Relaxed structures from a DFT study of the aqueous cleavage of the Si-O bond of Si(OSiH3)2(NH2)-OSiH3 (a cluster model of silicon oxynitride) by H3PO4; 3 further explicit waters

They can include metastable forms and fragments. Learned potentials proposed many of the starting structures.

The reactants' complex (20 H, 1 N, 10 O, 1 P and 4 Si atoms, singlet), relaxed in B3LYP-D4 in a continuum of water:
36
pbc="F F F"
N 1.614 -0.749 -0.727
Si 1.007 -0.463 0.933
O -0.555 -0.789 0.863
Si -1.959 -1.589 1.21
O 1.31 1.075 1.257
Si 1.098 2.479 2.108
O 1.802 -1.468 1.898
Si 2.819 -1.801 3.16
O -1.982 0.722 -3.906
P -1.405 -0.076 -2.624
O -0.109 0.632 -2.307
O -2.479 0.144 -1.477
O -1.347 -1.546 -2.909
O 0.013 3.085 -1.217
O 0.442 -3.115 -1.612
O -2.366 2.391 -0.126
H 1.401 -1.729 -1.041
H 2.618 -0.574 -0.847
H -2.299 -2.5 0.099
H -1.745 -2.375 2.45
H -3.028 -0.594 1.431
H -0.339 2.829 2.129
H 1.89 3.537 1.447
H 1.584 2.268 3.492
H 3.976 -2.559 2.635
H 2.079 -2.612 4.151
H 3.271 -0.529 3.77
H -2.818 0.363 -4.247
H 1.073 -0.143 -1.407
H -2.434 1.018 -0.971
H -0.069 3.749 -1.917
H 0.011 2.21 -1.685
H -0.23 -2.591 -2.124
H 0.894 -3.666 -2.268
H -1.499 2.761 -0.438
H -2.238 2.205 0.817

The products' complex (20 H, 1 N, 10 O, 1 P and 4 Si atoms, singlet), relaxed in B3LYP-D4 in a continuum of water:
36
pbc="F F F"
N -2.397 1.132 -0.926
Si -0.632 0.796 -0.15
O -0.091 0.5 -1.679
Si 1.372 0.178 -2.374
O -0.651 2.341 0.418
Si 0.408 3.362 1.167
O -0.132 -2.787 -0.015
Si -0.435 -3.469 -1.501
O 2.079 -1.742 1.06
P 1.697 -0.324 1.648
O 2.904 0.305 2.232
O 1.018 0.488 0.525
O 0.586 -0.564 2.761
O -3.87 -0.814 1.06
O -1.252 -0.446 0.778
O 4.311 1.901 0.424
H -2.348 1.907 -1.593
H -2.761 0.325 -1.443
H 1.909 -1.125 -1.923
H 2.349 1.252 -2.075
H 1.138 0.125 -3.836
H 1.614 3.57 0.333
H -0.298 4.652 1.341
H 0.803 2.839 2.496
H 0.777 -4.241 -1.854
H -1.609 -4.373 -1.427
H -0.698 -2.42 -2.515
H -3.106 1.386 -0.231
H -0.695 -2.03 0.285
H 1.323 -2.222 0.615
H -4.202 -1.515 0.476
H -0.301 -0.645 2.331
H -2.237 -0.577 0.87
H 3.684 2.008 -0.308
H 3.824 1.347 1.075
H -4.08 -1.121 1.956

An intermediate (20 H, 1 N, 10 O, 1 P and 4 Si atoms, singlet), relaxed in B3LYP-D4 in a continuum of water:
36
pbc="F F F"
N -1.725 0.831 3.594
Si -1.304 0.504 1.705
O 0.222 0.091 2.137
Si 1.78 0.453 2.483
O -1.696 2.084 1.422
Si -1.887 3.026 0.079
O -2.479 -0.654 1.728
Si -3.251 -1.584 0.605
O 0.634 -1.653 -0.67
P 0.16 -0.259 -0.924
O -0.397 -0.07 -2.39
O -1.012 0.227 -0.057
O 1.307 0.805 -0.707
O 2.651 -2.346 -2.312
O 1.149 -1.106 -4.233
O 3.68 0.049 -1.493
H -2.705 1.099 3.724
H -1.159 1.583 3.999
H 1.989 0.298 3.945
H 2.68 -0.482 1.772
H 2.093 1.851 2.105
H -0.612 3.187 -0.657
H -2.336 4.354 0.562
H -2.918 2.464 -0.824
H -4.297 -2.341 1.334
H -2.323 -2.542 -0.038
H -3.894 -0.742 -0.431
H 1.918 -2.253 -1.648
H 0.671 -1.714 -4.818
H -1.567 -0.002 4.17
H 2.993 -3.248 -2.234
H 1.745 -1.677 -3.689
H 0.182 -0.471 -3.119
H 3.491 -0.853 -1.848
H 3.986 0.566 -2.255
H 2.231 0.524 -1.016

An intermediate (20 H, 1 N, 10 O, 1 P and 4 Si atoms, singlet), relaxed in B3LYP-D4 in a continuum of water:
36
pbc="F F F"
N -1.769 0.615 2.983
Si -1.071 0.217 1.225
O 0.187 -0.585 1.884
Si 1.802 -0.732 2.139
O -0.955 1.799 0.87
Si -0.103 3.201 0.812
O -2.434 -0.599 0.878
Si -3.316 -1.532 -0.15
O -0.343 -0.22 -0.521
P -0.599 0.51 -1.991
O -0.165 -0.499 -3.013
O -1.991 1.029 -2.013
O 0.402 1.74 -1.935
O 0.928 -2.397 -0.565
O 2.279 -1.497 -2.731
O 2.928 0.987 -1.749
H -2.636 1.159 2.94
H -1.108 1.158 3.55
H 2.567 -0.289 0.951
H 2.18 0.118 3.296
H 2.106 -2.146 2.448
H -0.289 3.908 2.104
H -0.628 4.049 -0.278
H 1.341 2.93 0.627
H -4.402 -0.721 -0.745
H -3.909 -2.63 0.65
H -2.469 -2.111 -1.217
H 0.157 -1.138 -0.562
H 1.383 -1.146 -2.994
H -1.98 -0.236 3.513
H 0.346 -3.141 -0.784
H 1.528 -2.287 -1.344
H 2.647 -1.946 -3.507
H 2.864 0.067 -2.101
H 3.149 0.881 -0.811
H 1.374 1.483 -1.86

An intermediate (20 H, 1 N, 10 O, 1 P and 4 Si atoms, singlet), relaxed in B3LYP-D4 in a continuum of water:
36
pbc="F F F"
N -0.274 2.237 0.77
Si 0.587 0.619 0.198
O 2.053 1.286 0.476
Si 3.663 0.994 0.258
O -0.081 0.675 -1.29
Si -0.84 1.441 -2.536
O 1.414 -1.012 -0.355
Si 1.341 -1.681 -1.908
O -1.532 -2.042 0.477
P -1.107 -1.376 1.859
O -2.292 -0.76 2.547
O -0.132 -0.174 1.446
O -0.295 -2.39 2.614
O -3.161 -0.525 -0.942
O 2.103 -2.509 1.511
O -3.046 1.36 1.037
H 0.018 2.479 1.722
H -0.057 3.055 0.192
H 4.104 -0.126 1.122
H 4.381 2.231 0.639
H 3.942 0.669 -1.16
H -1.95 2.275 -2.021
H -1.346 0.414 -3.47
H 0.144 2.306 -3.229
H 2.195 -2.887 -1.829
H 1.898 -0.714 -2.874
H -0.041 -2.055 -2.261
H -2.175 -1.5 -0.078
H -1.304 2.125 0.804
H -3.246 0.236 -0.317
H 1.756 -1.645 0.429
H -4.054 -0.895 -1.016
H 1.246 -2.528 2.035
H 2.76 -2.076 2.078
H -3.815 1.846 1.368
H -2.858 0.646 1.703

An intermediate (20 H, 1 N, 10 O, 1 P and 4 Si atoms, singlet), relaxed in B3LYP-D4 in a continuum of water:
36
pbc="F F F"
N -0.748 1.731 0.316
Si -0.578 -0.148 -0.1
O -2.235 -0.459 0.224
Si -3.608 -0.306 -0.644
O -0.197 -0.459 1.588
Si -1.24 -0.918 2.78
O -0.894 0.143 -1.766
Si 0.041 0.427 -3.072
O 3.488 -0.963 -0.5
P 2.57 -0.022 0.199
O 3.213 1.418 0.176
O 1.166 0.069 -0.434
O 2.339 -0.395 1.717
O 1.881 -2.939 -1.445
O -0.334 -2.021 -0.447
O 1.662 3.085 1.503
H -0.981 2.284 -0.513
H -1.502 1.891 0.99
H -3.796 1.075 -1.16
H -3.662 -1.252 -1.79
H -4.743 -0.618 0.262
H -2.26 0.119 3.067
H -1.905 -2.214 2.505
H -0.4 -1.082 3.996
H 0.817 1.689 -2.949
H 0.988 -0.681 -3.356
H -0.866 0.564 -4.242
H 0.101 2.148 0.725
H 2.111 -3.777 -1.014
H 2.567 -2.29 -1.14
H 0.536 -2.364 -0.85
H 1.335 -0.46 1.875
H -1.059 -2.419 -0.953
H 2.674 2.106 0.674
H 1.768 3.007 2.465
H 1.75 4.033 1.312

An intermediate (20 H, 1 N, 10 O, 1 P and 4 Si atoms, singlet), relaxed in B3LYP-D4 in a continuum of water:
36
pbc="F F F"
N -0.754 1.674 0.584
Si -0.57 -0.18 -0.014
O -2.232 -0.432 0.331
Si -3.631 -0.353 -0.502
O -0.366 -0.567 1.908
Si -1.6 -1.205 2.865
O -0.781 0.351 -1.624
Si 0.231 0.562 -2.884
O 3.433 -1.008 -0.04
P 2.465 -0.081 0.778
O 3.23 1.289 0.834
O 1.185 0.133 -0.048
O 2.165 -0.617 2.15
O 2.061 -2.922 -1.085
O -0.24 -1.85 -0.354
O 1.789 3.221 -0.173
H 0.054 2.249 0.31
H -1.582 2.108 0.17
H -3.905 1.027 -0.983
H -3.632 -1.267 -1.674
H -4.727 -0.759 0.413
H -2.642 -0.188 3.101
H -2.152 -2.447 2.291
H -0.923 -1.521 4.147
H 1.104 1.755 -2.71
H 1.105 -0.617 -3.117
H -0.595 0.777 -4.101
H -0.849 1.763 1.598
H 1.151 -2.562 -0.865
H 2.955 -1.809 -0.468
H 2.122 -2.89 -2.052
H 0.61 -0.653 2.193
H -1.033 -2.402 -0.371
H 2.72 2.071 0.443
H 1.82 3.222 -1.144
H 2.015 4.127 0.094

An intermediate (20 H, 1 N, 10 O, 1 P and 4 Si atoms, singlet), relaxed in B3LYP-D4 in a continuum of water:
36
pbc="F F F"
N 0.754 -0.376 -1.995
Si -0.218 0.299 -0.462
O -1.322 1.207 -1.425
Si -2.619 0.737 -2.306
O -1.247 -1.077 -0.46
Si -1.185 -2.587 0.146
O -1.12 0.988 1.09
Si -2.098 2.363 1.106
O 3.271 -1.211 1.157
P 2.051 -0.33 1.631
O 2.465 1.185 1.47
O 0.893 -0.572 0.64
O 1.734 -0.684 3.044
O -0.905 -0.206 3.327
O 0.893 1.656 -0.415
O 3.676 -0.888 -1.431
H 0.35 -1.233 -2.38
H 0.757 0.314 -2.752
H -2.25 -0.293 -3.313
H -3.736 0.213 -1.481
H -3.112 1.937 -3.031
H -1.195 -2.616 1.631
H 0.012 -3.335 -0.326
H -2.393 -3.31 -0.331
H -2.326 2.643 2.542
H -1.382 3.485 0.47
H -3.389 2.105 0.44
H 1.743 -0.576 -1.782
H -1.381 -1.052 3.305
H 3.49 -1.106 0.182
H 0.059 -0.448 3.342
H -1.04 0.467 1.982
H 0.544 2.481 -0.779
H 1.908 1.592 0.706
H 4.24 -0.129 -1.652
H 4.075 -1.643 -1.891
